Relaxed surfaces of Ti2NbZn (I4/mmm)

Miller indices refer to the conventional cell with roughly a = 4.0 Å, c = 8.4 Å. A slab's termination, or an adsorbate's site, needn't be the most stable one. Unless it was free, the lattice is the bulk crystal's, which may come from another functional.

A (001) slab (3 Nb, 6 Ti and 3 Zn atoms, net moment 3.3 μB), relaxed in r2SCAN with the first 4 atoms held:
12
Lattice="3.9665 0 0 0 3.9665 0 0 0 25.2123" pbc="T T F"
Ti 1.983 0 11.563
Ti 0 1.983 11.563
Zn 0 0 13.649
Nb 1.983 1.983 13.649
Ti 1.983 0 7.475
Ti 0 1.983 7.475
Nb 0 0 9.462
Zn 1.983 1.983 9.487
Ti 1.983 0 15.809
Ti 0 1.983 15.809
Nb 0 0 17.71
Zn 1.983 1.983 17.727

A (112) slab (5 Nb, 10 Ti and 5 Zn atoms, net moment 5 μB), relaxed in r2SCAN:
20
Lattice="5.0279 0 0 0 5.6095 0 0 0 24.0913" pbc="T T F"
Zn 1.682 0 7.362
Ti 4.179 1.418 7.462
Nb 1.551 2.805 7.507
Ti 4.179 4.192 7.462
Nb 0.021 0 9.674
Ti 2.518 1.428 9.699
Ti 2.518 4.181 9.699
Zn 0.012 2.805 9.752
Zn 3.463 0 12.046
Ti 0.949 1.397 12.046
Nb 3.463 2.805 12.046
Ti 0.949 4.213 12.046
Zn 1.887 2.805 14.339
Nb 1.878 0 14.417
Ti 4.409 1.428 14.392
Ti 4.409 4.181 14.392
Ti 2.748 1.418 16.63
Nb 0.347 2.805 16.584
Ti 2.748 4.192 16.63
Zn 0.217 0 16.729

A (100) slab (6 Nb, 12 Ti and 6 Zn atoms, net moment 0.5 μB), relaxed in r2SCAN:
24
Lattice="3.9665 0 0 0 8.3458 0 0 0 24.6964" pbc="T T F"
Ti 1.983 2.042 7.444
Ti 1.983 6.304 7.444
Nb 0 0 7.519
Zn 0 4.173 7.458
Nb 1.983 4.173 9.29
Zn 1.983 0 9.399
Ti 0 2.021 9.387
Ti 0 6.325 9.387
Zn 0 4.173 11.316
Nb 0 0 11.367
Ti 1.983 2.072 11.369
Ti 1.983 6.274 11.369
Ti 0 2.101 13.327
Nb 1.983 4.173 13.329
Ti 0 6.245 13.327
Zn 1.983 0 13.38
Ti 1.983 2.152 15.309
Zn 0 4.173 15.297
Ti 1.983 6.194 15.309
Nb 0 0 15.407
Zn 1.983 0 17.238
Nb 1.983 4.173 17.178
Ti 0 2.131 17.253
Ti 0 6.215 17.253

A (101) slab (6 Nb, 12 Ti and 6 Zn atoms, net moment 3.3 μB), relaxed in r2SCAN:
24
Lattice="3.9665 0 0 0 9.2405 0 0 0 25.5275" pbc="T T F"
Zn 0 3.963 7.583
Ti 0 1.145 8.288
Ti 1.983 5.844 8.33
Nb 1.983 2.92 9.181
Nb 0 7.543 9.284
Ti 1.983 0.165 10.024
Ti 0 4.806 10.107
Zn 0 2.069 10.952
Zn 1.983 6.694 11.005
Ti 0 8.575 11.837
Ti 1.983 3.965 11.883
Nb 1.983 1.208 12.733
Nb 0 5.842 12.795
Ti 0 3.085 13.645
Ti 1.983 7.715 13.691
Zn 0 0.356 14.522
Zn 1.983 4.981 14.576
Ti 1.983 2.244 15.42
Ti 0 6.885 15.504
Nb 1.983 8.748 16.243
Nb 0 4.13 16.347
Ti 0 1.206 17.198
Ti 1.983 5.905 17.24
Zn 1.983 3.087 17.945
